Relaxed point defects in CsZn4Ga5Se9Te3 (P1)

Each is one defect in a periodic cell, named by the atoms that it adds and removes. Nearby atoms may have rearranged, and its site needn't be the most stable one. Unless it was free, the lattice is the bulk crystal's, which may come from another functional.

One Ga vacancy (Cs3Ga14Se27Te9Zn12, charge -3), loosely relaxed in r2SCAN+rVV10:
65
Lattice="-6.2436 3.6033 -7.6682 5.3731 -4.8875 -7.686 -8.8544 -12.0448 7.7651" pbc="T T T"
Ga -1.871 -4.373 -11.949
Zn -3.343 0.663 -10.307
Se -1.004 -3.172 -10.03
Se -4.427 -1.493 -9.427
Ga 0.8 -4.489 -9.134
Se -5.215 -8.075 -8.872
Se -0.024 -6.561 -8.235
Ga -3.567 -9.531 -7.964
Ga -6.273 -1.036 -7.994
Cs -3.494 -4.91 -7.729
Cs -9.606 -13.231 -7.58
Zn -6.998 -7.874 -7.165
Te 1.957 -3.352 -7.078
Te -6.967 -3.365 -7.012
Te -1.822 -1.626 -6.624
Te -8.141 -10.009 -6.42
Te -5.26 0.348 -5.966
Te -2.552 -8.149 -5.909
Ga -6.273 -11.231 -5.311
Se 2.717 -6.608 -5.327
Ga 0.075 -2.807 -5.284
Se -6.124 -6.528 -5.243
Ga -8.913 -2.888 -5.236
Se -0.91 -4.954 -4.803
Se -7.119 -13.42 -4.729
Ga -0.836 -9.745 -4.668
Se -9.812 -5.015 -4.721
Ga -3.512 -1.211 -4.69
Se -10.686 -11.895 -4.23
Ga -4.563 -7.994 -4.218
Se -4.44 -3.358 -4.18
Se -1.72 -11.884 -4.135
Zn 0.881 -6.188 -3.721
Zn -8.054 -6.344 -3.605
Se -8.046 -1.594 -3.388
Se 0.872 -1.581 -3.397
Se -5.322 -10.089 -3.338
Zn -8.923 -12.924 -3.108
Zn -2.59 -4.552 -3.07
Zn -11.502 -4.592 -2.98
Se -8.783 -8.484 -2.881
Se 0.102 -8.418 -2.874
Se -2.622 0.074 -2.864
Zn -3.429 -11.431 -2.453
Zn -6.147 -2.948 -2.482
Se -12.55 -6.743 -2.27
Se -3.632 -6.732 -2.316
Se -4.388 -13.56 -1.685
Se -7.062 -5.075 -1.718
Ga -10.633 -8.099 -1.538
Ga -1.847 -8.114 -1.452
Se -7.978 -11.709 -1.203
Se -1.734 -3.226 -1.21
Se -11.6 -10.09 -0.533
Se -2.646 -10.142 -0.528
Ga -6.226 -12.962 -0.207
Cs -6.245 -8.635 -0.056
Zn -9.694 -11.269 0.472
Zn -3.523 -2.949 0.454
Te -9.65 -6.943 0.684
Te -4.531 -5.311 1.066
Te -5.132 -11.812 1.799
Se -8.833 -10.143 2.465
Ga -7.091 -11.544 3.389
Zn -10.7 -9.724 4.02

One Ga vacancy (Cs3Ga14Se27Te9Zn12, charge -2, atomic moments summing to 0.6 μB), loosely relaxed in r2SCAN+rVV10:
65
Lattice="-6.2436 3.6033 -7.6682 5.3731 -4.8875 -7.686 -8.8544 -12.0448 7.7651" pbc="T T T"
Ga -1.867 -4.382 -11.944
Zn -3.29 0.656 -10.356
Se -0.998 -3.186 -10.013
Se -4.39 -1.478 -9.454
Ga 0.832 -4.496 -9.149
Se -5.349 -8.124 -8.782
Se -0.007 -6.542 -8.224
Ga -6.246 -1.009 -8.016
Ga -3.602 -9.511 -7.941
Cs -3.5 -4.922 -7.728
Zn -7.122 -7.865 -7.054
Te 1.969 -3.334 -7.089
Te -6.942 -3.342 -7.02
Te -1.829 -1.633 -6.64
Te -8.299 -10.088 -6.315
Te -5.251 0.339 -5.96
Te -2.564 -8.148 -5.9
Se 2.742 -6.58 -5.308
Ga 0.058 -2.822 -5.308
Ga -6.297 -11.271 -5.238
Se -6.154 -6.523 -5.219
Ga -8.898 -2.862 -5.247
Se -0.915 -4.965 -4.809
Se -7.101 -13.479 -4.729
Ga -0.827 -9.736 -4.674
Se -9.807 -4.984 -4.711
Ga -3.511 -1.234 -4.695
Se -10.571 -11.885 -4.294
Se -1.73 -11.875 -4.166
Ga -4.567 -7.983 -4.21
Se -4.45 -3.37 -4.162
Zn 0.876 -6.192 -3.722
Zn -8.061 -6.299 -3.576
Se -8.053 -1.593 -3.374
Se 0.925 -1.604 -3.437
Se -5.331 -10.086 -3.326
Zn -8.88 -13.016 -3.086
Zn -2.588 -4.555 -3.068
Zn -11.516 -4.569 -2.994
Se -8.755 -8.455 -2.855
Se 0.105 -8.419 -2.871
Se -2.597 0.052 -2.878
Zn -3.419 -11.435 -2.468
Zn -6.148 -2.936 -2.461
Se -12.542 -6.742 -2.284
Se -3.633 -6.737 -2.306
Se -4.368 -13.567 -1.689
Se -7.09 -5.052 -1.679
Ga -10.644 -8.105 -1.548
Ga -1.835 -8.108 -1.442
Se -7.971 -11.713 -1.231
Se -1.716 -3.211 -1.226
Se -11.58 -10.118 -0.572
Se -2.686 -10.132 -0.528
Ga -6.215 -12.958 -0.23
Cs -6.268 -8.549 -0.054
Cs -14.991 -8.43 0.007
Zn -3.492 -2.913 0.449
Zn -9.679 -11.291 0.462
Te -9.733 -6.92 0.693
Te -4.51 -5.269 1.066
Te -5.132 -11.724 1.744
Se -8.804 -10.145 2.437
Ga -7.084 -11.553 3.379
Zn -10.655 -9.761 4.014

One interstitial Se atom (Cs3Ga15Se28Te9Zn12, charge -2), loosely relaxed in r2SCAN+rVV10:
67
Lattice="-6.2436 3.6033 -7.6682 5.3731 -4.8875 -7.686 -8.8544 -12.0448 7.7651" pbc="T T T"
Ga -1.94 -4.392 -11.894
Zn -3.492 0.606 -10.213
Se -1.018 -3.143 -9.988
Se -4.463 -1.462 -9.361
Ga 0.793 -4.515 -9.18
Se -5.24 -8.098 -8.87
Se -0.038 -6.515 -8.18
Ga -6.481 -0.963 -8.092
Ga -3.527 -9.478 -7.972
Cs -3.487 -4.95 -7.674
Cs -9.505 -13.175 -7.579
Zn -7.022 -7.74 -7.23
Te 1.989 -3.389 -7.104
Te -6.749 -3.677 -6.662
Te -1.878 -1.616 -6.652
Te -7.987 -10.108 -6.599
Te -5.414 0.281 -5.985
Te -2.597 -8.199 -5.86
Ga -6.217 -11.531 -5.36
Ga 0.052 -2.807 -5.389
Se -6.119 -6.697 -5.259
Ga -8.751 -2.885 -5.269
Se 2.686 -6.508 -5.148
Se -7.199 -13.623 -4.803
Se -0.938 -4.849 -4.76
Ga -9.661 -9.72 -4.652
Ga -0.722 -9.689 -4.651
Se -9.825 -4.979 -4.719
Ga -3.646 -1.196 -4.75
Ga -4.705 -8.321 -4.267
Se -1.698 -11.843 -4.166
Se -10.625 -11.838 -4.137
Se -4.389 -3.35 -4.077
Zn -7.975 -6.182 -3.72
Zn 0.761 -6.182 -3.611
Se 0.895 -1.595 -3.477
Se -5.442 -10.433 -3.44
Se -8.081 -1.598 -3.296
Zn -8.799 -13.055 -3.028
Zn -11.487 -4.522 -3.027
Zn -2.329 -3.842 -2.954
Se -2.677 0.088 -2.957
Se -8.742 -8.427 -2.847
Se 0.001 -8.392 -2.766
Zn -3.388 -11.456 -2.469
Zn -6.142 -2.918 -2.44
Se -12.525 -6.736 -2.321
Se -4.224 -7.396 -2.223
Se -4.332 -13.644 -1.741
Se -7.05 -5.105 -1.713
Ga -10.71 -8.099 -1.493
Ga -1.961 -7.999 -1.312
Se -2.155 -5.562 -1.334
Se -7.904 -11.723 -1.181
Se -1.502 -2.441 -1.095
Se -2.68 -10.233 -0.515
Se -11.576 -10.113 -0.543
Ga -6.176 -13.112 -0.307
Cs -6.208 -8.538 0.216
Zn -3.37 -2.724 0.439
Zn -9.688 -11.347 0.468
Te -9.611 -6.983 0.603
Te -4.37 -5.151 1.105
Te -5.163 -11.763 1.748
Se -8.815 -10.149 2.421
Ga -7.158 -11.56 3.419
Zn -10.708 -9.798 3.988

One interstitial Se atom (Cs3Ga15Se28Te9Zn12, charge -1, atomic moments summing to 0.7 μB), loosely relaxed in r2SCAN+rVV10:
67
Lattice="-6.2436 3.6033 -7.6682 5.3731 -4.8875 -7.686 -8.8544 -12.0448 7.7651" pbc="T T T"
Ga -1.898 -4.378 -11.911
Zn -3.518 0.597 -10.183
Se -0.989 -3.151 -9.988
Se -4.502 -1.501 -9.357
Ga 0.822 -4.511 -9.163
Se -5.231 -8.097 -8.872
Se -0.023 -6.519 -8.184
Ga -3.521 -9.484 -7.983
Ga -6.519 -1.132 -8.041
Cs -3.468 -4.921 -7.7
Zn -7.001 -7.79 -7.211
Te 2.005 -3.365 -7.093
Te -6.777 -3.541 -6.723
Te -1.859 -1.6 -6.659
Te -8.014 -10.131 -6.581
Te -5.377 0.301 -5.999
Te -2.548 -8.163 -5.901
Ga 0.07 -2.783 -5.393
Ga -6.215 -11.5 -5.33
Se -6.127 -6.618 -5.281
Se 2.711 -6.512 -5.175
Ga -8.812 -2.844 -5.231
Se -7.181 -13.6 -4.776
Se -0.909 -4.856 -4.812
Ga -3.609 -1.149 -4.753
Se -9.814 -4.968 -4.73
Ga -9.687 -9.736 -4.624
Ga -0.753 -9.704 -4.63
Ga -4.644 -8.228 -4.358
Se -1.713 -11.847 -4.156
Se -10.643 -11.856 -4.102
Se -4.397 -3.308 -4.129
Zn -7.991 -6.2 -3.702
Zn 0.789 -6.175 -3.652
Se 0.879 -1.595 -3.454
Se -5.415 -10.315 -3.446
Se -8.058 -1.583 -3.3
Zn -2.323 -3.856 -3.078
Zn -8.791 -13.043 -3.007
Zn -11.491 -4.531 -3.024
Se -2.626 0.058 -2.909
Se -8.75 -8.428 -2.831
Se 0.036 -8.39 -2.783
Zn -3.404 -11.43 -2.466
Zn -6.117 -2.916 -2.446
Se -12.531 -6.727 -2.301
Se -4.188 -7.463 -2.188
Se -4.335 -13.602 -1.727
Se -7.039 -5.102 -1.726
Ga -10.721 -8.098 -1.476
Se -2.397 -5.63 -1.498
Ga -1.876 -8.093 -1.292
Se -7.897 -11.69 -1.178
Se -1.516 -2.653 -1.075
Se -2.661 -10.248 -0.48
Se -11.584 -10.113 -0.526
Ga -6.181 -13.079 -0.294
Cs -14.924 -8.344 0.071
Cs -6.244 -8.551 0.233
Zn -9.679 -11.325 0.477
Zn -3.412 -2.761 0.471
Te -9.614 -6.965 0.622
Te -4.425 -5.171 1.116
Te -5.168 -11.762 1.777
Se -8.815 -10.142 2.442
Ga -7.167 -11.555 3.444
Zn -10.7 -9.8 4.017

One interstitial Te atom (Cs3Ga15Se27Te10Zn12, charge -2), loosely relaxed in r2SCAN+rVV10:
67
Lattice="-6.2436 3.6033 -7.6682 5.3731 -4.8875 -7.686 -8.8544 -12.0448 7.7651" pbc="T T T"
Ga -1.909 -4.41 -11.919
Zn -3.522 0.627 -10.159
Se -5.381 -5.064 -10.007
Se -1.025 -3.151 -9.999
Se -4.422 -1.465 -9.298
Ga 0.798 -4.509 -9.181
Se -5.691 -8.218 -9.079
Se -0.045 -6.531 -8.263
Ga -3.901 -9.446 -8.242
Ga -6.329 -0.941 -7.95
Cs -3.353 -4.702 -7.378
Zn -7.223 -7.802 -7.247
Te 1.928 -3.354 -7.085
Te -6.995 -3.249 -6.946
Te -8.152 -10.16 -6.58
Te -1.755 -1.55 -6.588
Te -2.882 -8.035 -6.463
Te -5.295 0.448 -5.937
Se -6.337 -6.524 -5.427
Ga 0.014 -2.916 -5.255
Ga -9.018 -2.783 -5.307
Ga -6.213 -11.238 -5.248
Se 2.716 -6.542 -5.206
Se -9.989 -4.94 -4.881
Se -7.154 -13.393 -4.734
Ga -3.536 -1.101 -4.739
Ga -9.81 -9.725 -4.636
Se -0.84 -5.035 -4.607
Ga -4.508 -7.782 -4.358
Se -1.834 -11.732 -4.269
Ga -0.548 -9.649 -4.191
Se -4.376 -3.22 -4.19
Se -10.721 -11.865 -4.109
Zn -8.151 -6.164 -3.865
Se -2.042 -7.938 -3.559
Zn 0.918 -6.447 -3.468
Se -5.387 -9.927 -3.438
Se -7.993 -1.669 -3.406
Se 0.827 -1.622 -3.399
Zn -8.848 -13.018 -3.009
Zn -2.606 -4.443 -2.979
Se -8.905 -8.376 -2.871
Se -2.603 0.132 -2.886
Zn -3.473 -11.256 -2.55
Zn -6.122 -3.038 -2.499
Se -12.68 -6.789 -2.304
Te -4.231 -6.264 -2.128
Se -7.344 -5.096 -1.846
Se -4.385 -13.466 -1.737
Ga -10.826 -8.073 -1.426
Ga -1.415 -8.314 -1.34
Se -7.938 -11.632 -1.21
Se -1.726 -3.066 -1.146
Se -11.63 -10.118 -0.486
Se -2.805 -10.094 -0.514
Ga -6.258 -13.057 -0.311
Cs -6.264 -8.437 -0.018
Zn -9.666 -11.25 0.485
Zn -3.527 -2.829 0.505
Te -9.722 -6.899 0.619
Te -4.69 -5.074 1.213
Te -5.279 -11.731 1.756
Se -8.829 -10.071 2.448
Ga -7.266 -11.588 3.435
Zn -10.721 -9.702 4.021
Zn -5.531 -8.256 4.44
Cs -8.866 -12.044 7.661

One interstitial Te atom (Cs3Ga15Se27Te10Zn12, charge -1, atomic moments summing to 0.6 μB), loosely relaxed in r2SCAN+rVV10:
67
Lattice="-6.2436 3.6033 -7.6682 5.3731 -4.8875 -7.686 -8.8544 -12.0448 7.7651" pbc="T T T"
Ga -1.907 -4.353 -11.938
Se -5.475 -5.058 -10.209
Zn -3.517 0.647 -10.18
Se -1.026 -3.124 -10.006
Se -4.422 -1.461 -9.323
Ga 0.78 -4.494 -9.177
Se -5.481 -8.16 -9.031
Se -0.06 -6.523 -8.253
Ga -3.766 -9.504 -8.16
Ga -6.331 -0.961 -7.979
Cs -3.389 -4.816 -7.492
Zn -7.157 -7.91 -7.297
Te 1.91 -3.358 -7.077
Te -6.971 -3.251 -6.901
Te -8.108 -10.216 -6.591
Te -1.811 -1.568 -6.616
Te -2.742 -8.164 -6.267
Te -5.309 0.449 -5.97
Se -6.32 -6.565 -5.489
Ga -0.009 -2.873 -5.274
Ga -9.021 -2.772 -5.281
Ga -6.187 -11.302 -5.244
Se 2.697 -6.507 -5.221
Se -9.958 -4.934 -4.86
Se -7.144 -13.435 -4.73
Ga -3.553 -1.085 -4.744
Ga -9.767 -9.724 -4.647
Se -0.896 -4.984 -4.629
Ga -0.884 -9.482 -4.402
Ga -4.619 -7.882 -4.392
Se -1.849 -11.719 -4.225
Se -4.424 -3.213 -4.227
Se -10.702 -11.851 -4.12
Zn -8.119 -6.181 -3.879
Zn 0.877 -6.357 -3.51
Se -5.406 -9.982 -3.405
Se -8.018 -1.601 -3.407
Se 0.823 -1.604 -3.404
Se -2.18 -7.674 -3.191
Zn -8.835 -12.995 -3.011
Zn -2.677 -4.384 -3.006
Se -8.852 -8.374 -2.877
Se -2.622 0.111 -2.877
Zn -3.486 -11.308 -2.506
Zn -6.135 -2.921 -2.531
Se -12.634 -6.732 -2.317
Te -4.359 -6.315 -2.185
Se -7.244 -5.054 -1.89
Se -4.392 -13.5 -1.713
Ga -10.802 -8.061 -1.465
Se -7.933 -11.63 -1.198
Ga -1.268 -8.452 -1.198
Se -1.759 -3.107 -1.153
Se -2.752 -10.166 -0.48
Se -11.622 -10.091 -0.509
Ga -6.268 -13.066 -0.291
Cs -0.031 -0.016 -0.142
Cs -6.257 -8.497 0.062
Zn -9.685 -11.267 0.477
Zn -3.538 -2.826 0.513
Te -9.682 -6.947 0.617
Te -4.668 -5.081 1.205
Te -5.252 -11.741 1.765
Se -8.834 -10.092 2.443
Ga -7.246 -11.571 3.444
Zn -10.71 -9.732 4.031
Zn -5.457 -8.158 4.489

One interstitial Cs atom (Cs4Ga15Se27Te9Zn12, charge +1), loosely relaxed in r2SCAN+rVV10:
67
Lattice="-6.2436 3.6033 -7.6682 5.3731 -4.8875 -7.686 -8.8544 -12.0448 7.7651" pbc="T T T"
Cs -1.087 -1.514 -13.683
Ga -1.987 -4.514 -11.889
Se -1.078 -3.123 -10.055
Zn -3.634 0.715 -9.859
Se -4.514 -1.505 -9.378
Ga 0.701 -4.518 -9.226
Se -5.309 -8.089 -8.804
Se -0.111 -6.531 -8.245
Ga -6.425 -1.047 -8.016
Ga -3.596 -9.477 -7.919
Cs -3.575 -4.923 -7.729
Zn -7.105 -7.791 -7.17
Te 1.963 -3.443 -7.149
Te -7.022 -3.367 -7.018
Te -1.873 -1.663 -6.693
Te -8.104 -10.188 -6.526
Te -2.585 -8.094 -5.899
Te -5.373 0.131 -5.93
Ga -0.005 -2.948 -5.439
Ga -8.944 -2.838 -5.275
Ga -6.169 -11.252 -5.18
Se 2.492 -6.804 -5.185
Se -6.236 -6.558 -5.246
Se -9.852 -4.974 -4.756
Se -1.005 -5.008 -4.802
Ga -3.627 -1.423 -4.789
Ga -0.865 -9.688 -4.668
Se -7.075 -13.346 -4.489
Ga -9.675 -9.62 -4.504
Se -1.762 -11.834 -4.151
Ga -4.572 -7.916 -4.211
Se -4.546 -3.508 -4.187
Se 1.003 -1.708 -3.674
Se -10.633 -11.586 -3.592
Zn -8.062 -6.153 -3.628
Zn 0.705 -6.227 -3.62
Se -5.376 -9.996 -3.301
Se -8.145 -1.689 -3.306
Se -2.857 0.064 -3.079
Zn -2.653 -4.538 -3.044
Zn -11.479 -4.436 -3.04
Se 0.022 -8.455 -2.795
Zn -8.741 -12.901 -2.736
Se -8.75 -8.358 -2.699
Zn -3.444 -11.33 -2.492
Zn -6.189 -2.979 -2.47
Se -12.415 -6.679 -2.362
Se -3.687 -6.712 -2.279
Se -4.393 -13.45 -1.686
Se -7.106 -5.101 -1.653
Ga -1.928 -8.121 -1.42
Ga -10.733 -8.063 -1.329
Se -1.773 -3.134 -1.244
Se -7.909 -11.601 -0.921
Se -2.755 -10.15 -0.495
Ga -6.204 -13.076 -0.174
Se -11.743 -9.96 -0.24
Cs -6.162 -8.483 0.024
Zn -3.593 -2.917 0.382
Zn -9.797 -11.283 0.642
Te -9.626 -6.919 0.767
Te -4.568 -5.26 1.063
Te -5.091 -11.699 1.768
Se -8.8 -10.129 2.547
Ga -7.064 -11.552 3.389
Zn -10.678 -9.753 4.076
Cs -8.913 -11.779 6.328

One interstitial Zn atom (Cs3Ga15Se27Te9Zn13, charge +2), loosely relaxed in r2SCAN+rVV10:
67
Lattice="-6.2436 3.6033 -7.6682 5.3731 -4.8875 -7.686 -8.8544 -12.0448 7.7651" pbc="T T T"
Ga -1.968 -4.364 -11.865
Zn -3.585 0.548 -10.302
Se -1.012 -3.172 -9.977
Se -4.414 -1.557 -9.433
Ga 0.798 -4.536 -9.125
Se -5.241 -8.108 -8.867
Se -0.037 -6.566 -8.225
Ga -6.347 -1.091 -8.115
Ga -3.523 -9.473 -7.975
Cs -3.513 -4.969 -7.708
Zn -7.001 -7.768 -7.202
Te -6.946 -3.377 -7.022
Te 1.914 -3.368 -7.036
Te -8.028 -10.149 -6.587
Te -1.846 -1.666 -6.635
Te -2.526 -8.144 -5.917
Te -5.337 0.144 -5.906
Ga -6.081 -11.199 -5.301
Se -6.138 -6.564 -5.261
Se 2.751 -6.54 -5.305
Ga -0.007 -2.882 -5.271
Ga -8.89 -2.844 -5.267
Se -9.81 -4.989 -4.756
Se -0.939 -5.016 -4.793
Ga -0.813 -9.74 -4.676
Ga -9.695 -9.698 -4.627
Ga -3.486 -1.363 -4.643
Se -7.01 -13.349 -4.504
Se -1.722 -11.889 -4.181
Ga -4.506 -7.966 -4.228
Se -4.466 -3.458 -4.191
Se -10.649 -11.844 -4.141
Zn 0.845 -6.266 -3.74
Zn -7.999 -6.185 -3.687
Se -8.047 -1.616 -3.361
Se 0.831 -1.607 -3.389
Se -5.309 -10.078 -3.343
Zn -2.62 -4.607 -3.056
Zn -11.48 -4.527 -3.034
Zn -8.959 -13.017 -2.871
Se 0.127 -8.47 -2.854
Se -2.649 0.042 -2.885
Se -8.763 -8.417 -2.811
Zn -3.369 -11.417 -2.477
Zn -6.124 -2.965 -2.48
Se -3.635 -6.766 -2.29
Se -12.557 -6.723 -2.25
Se -7.048 -5.113 -1.713
Se -4.294 -13.573 -1.64
Ga -1.824 -8.132 -1.462
Ga -10.68 -7.949 -1.436
Se -1.741 -3.208 -1.25
Se -7.859 -11.686 -1.167
Se -11.397 -10.178 -0.628
Se -2.669 -10.159 -0.523
Ga -6.186 -13.109 -0.24
Cs -0.146 0.002 -0.196
Cs -6.089 -8.505 -0.03
Zn -3.497 -2.895 0.452
Zn -9.52 -11.442 0.582
Te -9.539 -6.958 0.7
Te -4.491 -5.238 1.067
Zn -12.547 -9.976 1.407
Te -5.174 -11.73 1.781
Se -8.76 -10.142 2.476
Ga -7.128 -11.586 3.489
Zn -10.543 -9.846 4.126

One interstitial Zn atom (Cs3Ga15Se27Te9Zn13, charge +1, atomic moments summing to 0.6 μB), loosely relaxed in r2SCAN+rVV10:
67
Lattice="-6.2436 3.6033 -7.6682 5.3731 -4.8875 -7.686 -8.8544 -12.0448 7.7651" pbc="T T T"
Ga -1.969 -4.383 -11.877
Zn -3.579 0.556 -10.335
Se -1.011 -3.174 -9.986
Se -4.436 -1.543 -9.434
Ga 0.803 -4.533 -9.136
Se -5.247 -8.101 -8.87
Se -0.049 -6.562 -8.228
Ga -6.343 -1.069 -8.066
Ga -3.54 -9.487 -7.978
Cs -3.514 -4.941 -7.714
Zn -7.011 -7.749 -7.208
Te -6.96 -3.377 -7.024
Te 1.941 -3.393 -7.045
Te -8.019 -10.116 -6.594
Te -1.871 -1.673 -6.631
Te -2.532 -8.156 -5.925
Te -5.358 0.215 -5.915
Ga -6.108 -11.209 -5.283
Se -6.129 -6.551 -5.271
Se 2.728 -6.546 -5.29
Ga -0.006 -2.866 -5.304
Ga -8.893 -2.84 -5.263
Se -9.822 -4.984 -4.769
Se -0.948 -4.995 -4.792
Ga -0.811 -9.733 -4.673
Ga -3.55 -1.321 -4.657
Ga -9.693 -9.709 -4.632
Se -7.067 -13.308 -4.541
Se -10.645 -11.859 -4.172
Se -1.732 -11.873 -4.179
Ga -4.502 -7.954 -4.225
Se -4.482 -3.449 -4.175
Zn -8.001 -6.179 -3.708
Zn 0.829 -6.246 -3.732
Se 0.821 -1.604 -3.411
Se -5.3 -10.061 -3.348
Se -8.074 -1.625 -3.344
Zn -2.625 -4.578 -3.053
Zn -11.488 -4.522 -3.042
Zn -8.934 -13.006 -2.887
Se -2.634 0.015 -2.861
Se 0.109 -8.454 -2.847
Se -8.745 -8.403 -2.838
Zn -3.395 -11.442 -2.468
Zn -6.146 -2.971 -2.474
Se -12.54 -6.708 -2.27
Se -3.648 -6.745 -2.285
Se -4.322 -13.599 -1.656
Se -7.061 -5.126 -1.713
Ga -1.845 -8.117 -1.456
Ga -10.681 -7.977 -1.469
Se -1.746 -3.203 -1.237
Se -7.895 -11.685 -1.135
Se -11.436 -10.148 -0.719
Se -2.685 -10.151 -0.532
Ga -6.207 -13.115 -0.253
Cs 0 -0.051 -0.102
Cs -6.111 -8.503 -0.019
Zn -3.508 -2.882 0.453
Zn -9.598 -11.405 0.598
Te -9.566 -6.958 0.688
Te -4.497 -5.242 1.064
Zn -11.994 -10.325 1.657
Te -5.172 -11.75 1.772
Se -8.731 -10.12 2.483
Ga -7.123 -11.58 3.481
Zn -10.61 -9.845 4.08

One interstitial Ga atom (Cs3Ga16Se27Te9Zn12, charge +3), loosely relaxed in r2SCAN+rVV10:
67
Lattice="-6.2436 3.6033 -7.6682 5.3731 -4.8875 -7.686 -8.8544 -12.0448 7.7651" pbc="T T T"
Ga -1.837 -4.236 -11.995
Zn -3.459 0.711 -10.247
Se -1.023 -3.061 -10.038
Se -4.43 -1.448 -9.464
Ga 0.825 -4.353 -9.223
Se -5.241 -8.005 -8.934
Se -0.048 -6.455 -8.277
Ga -6.258 -0.897 -8.04
Ga -3.682 -9.44 -7.897
Cs -3.498 -4.822 -7.8
Zn -7.032 -7.707 -7.266
Te -6.903 -3.259 -7.061
Te 1.95 -3.333 -7.088
Te -1.868 -1.573 -6.689
Te -8.011 -10.043 -6.615
Te -2.557 -8.065 -5.96
Te -5.26 0.461 -6.007
Ga 0.023 -2.74 -5.362
Ga -6.18 -11.272 -5.279
Se -6.139 -6.454 -5.335
Se 2.732 -6.439 -5.284
Ga -8.788 -2.908 -5.298
Se -0.951 -4.894 -4.892
Se -7.113 -13.4 -4.779
Se -9.877 -4.941 -4.809
Ga -3.51 -1.063 -4.758
Ga -9.704 -9.694 -4.658
Ga -0.98 -9.682 -4.6
Ga -4.635 -7.996 -4.344
Se -1.775 -11.852 -4.196
Se -10.642 -11.817 -4.175
Se -4.471 -3.247 -4.208
Zn -8.11 -6.323 -3.919
Zn 0.811 -6.096 -3.743
Se -5.366 -10.03 -3.357
Se 0.838 -1.571 -3.43
Se -8.056 -1.508 -3.428
Zn -2.512 -4.341 -3.152
Zn -8.784 -12.935 -3.052
Zn -11.538 -4.507 -3.029
Se 0.076 -8.361 -2.896
Se -2.603 0.121 -2.892
Se -8.763 -8.393 -2.828
Ga -6.119 -2.701 -2.57
Zn -3.451 -11.4 -2.481
Se -3.523 -6.672 -2.486
Se -12.55 -6.665 -2.3
Se -7.196 -4.876 -1.924
Se -4.353 -13.536 -1.712
Ga -10.756 -8.034 -1.472
Ga -1.792 -8.107 -1.393
Se -1.723 -3.099 -1.259
Se -7.92 -11.649 -1.183
Zn -5.122 -5.663 -1.071
Se -11.591 -10.059 -0.535
Se -2.729 -10.09 -0.54
Ga -6.217 -13.039 -0.293
Cs -6.253 -8.699 0.075
Zn -3.416 -2.67 0.41
Zn -9.689 -11.263 0.472
Te -9.583 -6.927 0.644
Te -4.411 -5.016 1.26
Te -5.202 -11.735 1.788
Se -8.813 -10.092 2.432
Ga -7.199 -11.522 3.458
Zn -10.682 -9.701 3.996
Cs -8.787 -11.973 7.627

One interstitial Ga atom (Cs3Ga16Se27Te9Zn12, charge +1), relaxed in r2SCAN+rVV10:
67
Lattice="-6.2436 3.6033 -7.6682 5.3731 -4.8875 -7.686 -8.8544 -12.0448 7.7651" pbc="T T T"
Ga -1.871 -4.401 -11.962
Zn -3.471 0.57 -10.177
Se -1.022 -3.146 -10.031
Se -4.403 -1.567 -9.406
Ga 0.743 -4.531 -9.139
Se -5.179 -8.155 -8.815
Se -0.063 -6.586 -8.236
Ga -6.274 -1.043 -7.996
Cs -3.47 -4.94 -7.741
Zn -7.002 -7.787 -7.204
Te 1.93 -3.372 -7.066
Te -6.928 -3.386 -7.043
Te -8.067 -10.141 -6.664
Te -1.842 -1.681 -6.631
Te -2.455 -8.184 -5.978
Te -5.257 0.322 -5.966
Ga -6.214 -11.399 -5.371
Se -6.117 -6.567 -5.287
Se 2.739 -6.602 -5.325
Ga -8.864 -2.875 -5.294
Ga 0.024 -2.876 -5.301
Se -7.187 -13.482 -4.753
Se -9.837 -5.004 -4.79
Se -0.888 -5.019 -4.826
Ga -9.787 -9.725 -4.741
Ga -0.751 -9.725 -4.686
Ga -3.546 -1.249 -4.701
Ga -4.455 -7.99 -4.343
Se -10.685 -11.857 -4.159
Se -4.44 -3.401 -4.218
Se -1.685 -11.787 -3.821
Zn -8.03 -6.218 -3.74
Zn 0.898 -6.235 -3.722
Se -5.268 -10.147 -3.569
Zn -5.531 -14.676 -3.494
Se 0.85 -1.694 -3.36
Se -8.053 -1.621 -3.403
Zn -2.541 -4.493 -3.126
Zn -8.843 -12.982 -3.004
Se -8.815 -8.457 -2.935
Se 0.188 -8.482 -2.86
Zn -11.366 -4.619 -2.949
Se -2.673 -0.002 -2.822
Se -3.495 -6.729 -2.467
Zn -6.118 -2.938 -2.531
Zn -3.552 -11.403 -2.316
Se -12.513 -6.765 -2.24
Se -7.043 -5.113 -1.798
Se -4.422 -13.576 -1.646
Ga -10.699 -8.182 -1.47
Ga -1.777 -8.117 -1.496
Se -7.933 -11.62 -1.182
Se -1.734 -3.243 -1.212
Cs -5.901 -8.392 -0.879
Se -11.598 -10.152 -0.485
Se -2.669 -10.098 -0.476
Ga -8.835 -4.672 -0.288
Ga -6.301 -13.063 -0.238
Cs -0.003 -0.08 -0.091
Zn -3.529 -2.938 0.438
Zn -9.704 -11.39 0.467
Te -9.56 -7.043 0.66
Te -4.518 -5.34 1.025
Te -5.27 -11.654 1.751
Ga -7.265 -8.65 1.958
Se -9.031 -10.39 2.662
Ga -7.163 -11.669 3.557
